Relaxed surfaces of Sc6As5Te (C2/m)

Miller indices refer to the conventional cell with roughly a = 6.8 Å, b = 11.8 Å, c = 6.8 Å, beta = 109.5°. A slab's termination, or an adsorbate's site, needn't be the most stable one. Unless it was free, the lattice is the bulk crystal's, which may come from another functional.

A (10-1) slab with Te2 beyond the crystal's formula (As20Sc24Te6), relaxed in r2SCAN:
50
Lattice="7.8363 0 0 0 11.7503 0 0 0 28.7693" pbc="T T F"
Te 7.74 5.875 7.952
Te 0.02 0 9.881
Sc 1.887 5.875 10.045
As 3.93 0 10.163
As 3.931 3.956 10.158
Sc 5.941 5.875 10.241
As 3.931 7.794 10.158
As 0.015 3.759 10.266
As 0.015 7.991 10.266
Sc 2.077 2.039 10.422
Sc 5.784 2.03 10.401
Sc 2.077 9.712 10.422
Sc 5.784 9.72 10.401
Sc 3.9 0 12.877
As 5.89 1.896 13.045
Sc 4.027 3.837 12.988
Sc 7.758 3.845 12.964
Te 1.98 5.875 12.951
As 5.892 5.875 12.994
Sc 4.027 7.913 12.988
Sc 7.758 7.905 12.964
As 5.89 9.855 13.045
Sc 0.039 0 13.068
As 1.976 1.959 13.058
As 1.976 9.792 13.058
As 3.929 3.917 15.711
As 0.015 3.98 15.724
Sc 5.866 5.875 15.702
As 0.015 7.771 15.724
As 3.929 7.834 15.711
As 0.013 0 15.775
Te 3.925 0 15.819
Sc 1.878 2.038 15.781
Sc 5.983 2.03 15.805
Sc 1.878 9.712 15.781
Sc 5.983 9.72 15.805
Sc 2.005 5.875 15.892
Sc 3.828 3.836 18.348
Sc 3.828 7.914 18.348
Sc 0.121 3.845 18.368
Sc 0.121 7.905 18.368
Sc 7.8 0 18.529
As 5.889 2.116 18.503
As 5.889 9.634 18.503
As 1.974 1.919 18.611
As 1.975 5.875 18.606
As 1.974 9.831 18.611
Sc 4.018 0 18.724
Te 5.884 5.875 18.889
Te 6.002 0 20.817

A (10-1) slab with Te2 beyond the crystal's formula (As40Sc48Te10), relaxed in r2SCAN:
98
Lattice="11.7503 0 0 0 15.6726 0 0 0 28.7693" pbc="T T F"
Te 6.711 0.125 8.035
Te 0.011 0.023 9.873
Te 0.012 7.86 9.863
As 0.03 3.985 10.112
As 0.034 11.742 10.126
Sc 5.857 13.81 10.106
As 3.977 3.942 10.162
As 7.796 3.945 10.16
As 3.94 7.866 10.172
As 7.833 7.865 10.178
As 3.98 11.783 10.152
As 7.795 11.776 10.152
As 3.834 0.03 10.262
As 8.029 0.012 10.252
Sc 5.856 1.941 10.312
Sc 5.885 5.937 10.258
Sc 2.054 2.082 10.41
Sc 9.789 2.176 10.395
Sc 2.096 5.83 10.407
Sc 9.678 5.838 10.409
Sc 5.887 9.797 10.423
Sc 2.086 9.901 10.391
Sc 9.688 9.892 10.395
Sc 9.784 13.545 10.393
Sc 2.068 13.647 10.413
Sc 0.005 3.992 12.829
Sc 0.007 11.8 12.853
Sc 11.746 -0.001 13.042
Sc 3.826 0.121 12.976
Sc 7.879 0.142 13.02
As 1.887 1.989 13.047
As 5.873 1.994 13.009
As 9.852 1.982 13.028
Sc 3.833 3.851 13.005
Sc 7.922 3.856 12.998
As 1.972 5.912 13.03
As 9.786 5.913 13.033
Sc 0.003 7.832 13.023
Sc 3.833 7.955 12.975
Sc 7.925 7.954 12.977
As 1.9 9.814 13.031
As 9.859 9.815 13.035
Sc 3.837 11.684 12.998
Sc 7.92 11.684 12.995
As 1.96 13.737 13.033
Te 5.879 13.737 12.979
As 9.778 13.752 13.004
Te 5.877 5.901 13.055
As 5.88 9.822 13.05
As 3.987 0.034 15.733
As 7.771 0.03 15.74
Sc 5.872 2.023 15.723
As 3.903 3.939 15.741
As 7.838 3.938 15.74
Te 11.748 3.943 15.725
As 3.977 7.864 15.745
As 7.767 7.862 15.747
As 11.747 7.861 15.72
Sc 5.876 9.844 15.744
As 3.918 11.765 15.719
As 7.849 11.779 15.732
Sc 9.743 13.843 15.698
As -0.001 0.025 15.756
Sc 2.045 1.889 15.813
Sc 9.705 1.895 15.811
Sc 2.039 5.998 15.763
Sc 9.703 5.995 15.768
Sc 2.046 9.727 15.803
Sc 9.699 9.726 15.808
Te 11.748 11.777 15.781
Sc 2.049 13.828 15.75
Sc 5.88 13.703 15.91
Sc 5.87 5.87 15.958
Sc 11.737 7.896 18.35
Sc 3.814 11.856 18.341
Sc 7.833 0.002 18.366
Sc 3.78 4.04 18.366
Sc 7.943 4.032 18.367
Sc 3.79 7.754 18.383
Sc 7.933 7.762 18.385
Sc 7.845 11.782 18.352
Sc 3.825 15.603 18.366
Sc 0.009 0.02 18.461
Sc 11.733 3.892 18.52
As 1.977 13.736 18.498
As 9.682 13.729 18.495
As 1.945 1.973 18.607
As 9.774 1.97 18.605
As 1.88 5.899 18.606
As 9.841 5.9 18.606
As 1.948 9.817 18.605
As 9.776 9.817 18.605
As 5.861 13.73 18.626
As 5.863 5.894 18.662
Sc 0.011 11.771 18.66
Te 5.84 2.021 18.919
Te 5.84 9.783 18.93
Te 10.931 13.78 20.754

A (10-1) slab with AsSc6Te3 beyond the crystal's formula (As16Sc24Te6), relaxed in r2SCAN:
46
Lattice="7.8363 0 0 0 11.7503 0 0 0 28.7693" pbc="T T F"
Te 0.008 5.875 8.655
Te 0.051 0 9.814
As 3.984 3.852 10.071
Sc 2.302 5.875 10.136
As 3.984 7.899 10.071
As 3.95 0 10.166
Sc 5.731 1.893 10.441
Sc 5.704 5.875 10.394
Sc 5.731 9.857 10.441
Sc 2.191 1.907 10.47
Sc 2.191 9.844 10.47
Sc 3.894 0 12.95
Te 1.937 5.875 12.906
Sc 0.075 0 13.04
As 5.909 1.888 13.031
Sc 4.028 3.828 12.982
As 5.919 5.875 13.003
Sc 4.028 7.922 12.982
As 5.909 9.862 13.031
As 1.966 1.978 13.061
Sc 7.759 3.813 13.116
Sc 7.759 7.937 13.116
As 1.966 9.772 13.061
Sc 5.982 2.062 15.654
As 3.939 3.897 15.708
As 7.832 3.987 15.738
Sc 5.83 5.875 15.729
As 7.832 7.763 15.738
As 3.939 7.853 15.708
Sc 5.982 9.688 15.654
As 7.822 0 15.766
Sc 1.876 2.047 15.788
Sc 2.011 5.875 15.819
Sc 1.876 9.703 15.788
Te 3.968 0 15.863
Sc 0.174 3.982 18.328
Sc 3.714 3.968 18.299
Sc 0.174 7.768 18.328
Sc 3.714 7.782 18.299
Sc 0.201 0 18.375
Sc 3.603 0 18.633
As 1.954 5.875 18.604
As 1.921 2.024 18.698
As 1.921 9.727 18.698
Te 5.853 5.875 18.955
Te 5.897 0 20.114

A (10-1) slab with As5Sc4Te5 beyond the crystal's formula (As40Sc46Te12), relaxed in r2SCAN:
98
Lattice="11.7503 0 0 0 15.6726 0 0 0 28.7693" pbc="T T F"
Te 7.753 1.102 8.089
Te 5 7.829 8.067
Te 0.012 7.805 9.948
Te 11.732 15.652 9.855
As 11.732 3.87 10.13
As 7.769 11.705 10.142
As 11.685 11.774 10.14
As 3.953 3.888 10.171
Sc 5.891 5.954 10.159
As 3.953 11.724 10.192
Sc 5.765 13.607 10.205
As 3.904 15.652 10.183
Sc 5.871 1.951 10.31
Sc 9.644 2.076 10.254
As 7.786 3.993 10.29
As 3.775 7.794 10.307
As 7.92 7.838 10.284
Sc 5.841 9.725 10.28
As 7.811 15.518 10.314
Sc 2.061 2.007 10.365
Sc 1.989 5.719 10.381
Sc 9.722 5.838 10.433
Sc 9.744 9.861 10.362
Sc 2.042 13.53 10.357
Sc 9.732 13.511 10.365
Sc 11.744 3.929 12.822
Sc 0.027 11.715 12.776
Sc 3.822 0.069 12.94
Sc 3.8 11.599 12.901
Sc 7.913 0.112 13.038
As 1.893 1.933 13.024
As 5.869 1.949 13.036
As 9.853 1.936 12.975
Sc 3.829 3.821 13.001
Sc 7.917 3.833 13.008
As 1.969 5.857 13.033
Te 5.868 5.857 13.046
Sc 0.044 7.825 13.019
Sc 3.842 7.931 13.017
Sc 7.912 7.912 12.973
As 1.899 9.757 13.029
As 5.875 9.784 13.005
As 9.85 9.78 13.025
Sc 7.903 11.635 12.971
As 1.959 13.699 13.013
Te 5.871 13.704 13.033
As 9.763 13.715 13.007
Sc 11.74 15.616 13.019
As 9.806 5.869 13.082
As 3.983 -0.001 15.745
Sc 9.712 1.82 15.731
Te 0.004 3.9 15.737
As 3.976 7.847 15.74
As 7.775 7.824 15.744
Te 0.007 11.747 15.723
As 3.906 11.747 15.736
As 7.82 11.735 15.688
As 0.006 15.655 15.734
Sc 2.053 1.863 15.829
Sc 5.885 1.988 15.75
As 3.916 3.905 15.756
As 7.863 3.889 15.762
Sc 9.723 5.969 15.799
As 0 7.82 15.764
Sc 2.033 9.673 15.752
Sc 9.713 9.692 15.796
Sc 5.831 9.779 15.75
Sc 2.046 13.783 15.769
Sc 9.709 13.771 15.762
As 7.773 15.668 15.794
Sc 2.075 6.006 15.869
Sc 5.881 13.675 15.947
Sc 5.848 5.889 15.993
Sc 7.904 11.766 18.336
Sc 3.833 4.074 18.413
Sc 7.894 4.093 18.404
Sc 7.882 7.744 18.407
Sc 3.886 11.886 18.388
Sc 3.814 15.597 18.404
As 9.814 2.086 18.455
Sc 0.035 7.88 18.489
As 2.1 9.81 18.462
As 9.705 9.767 18.485
As 9.839 13.611 18.479
Sc 7.981 15.528 18.516
Sc 0.004 15.653 18.459
As 1.971 1.952 18.586
Sc 0.11 3.997 18.564
As 5.941 5.83 18.629
As 1.923 5.88 18.577
As 9.856 5.899 18.627
Sc 11.734 11.651 18.61
As 1.922 13.716 18.598
As 5.894 13.734 18.64
Te 5.863 9.799 18.822
Te 5.893 1.952 18.914
Te 9.872 0.829 20.68
Te 0.875 9.776 20.702
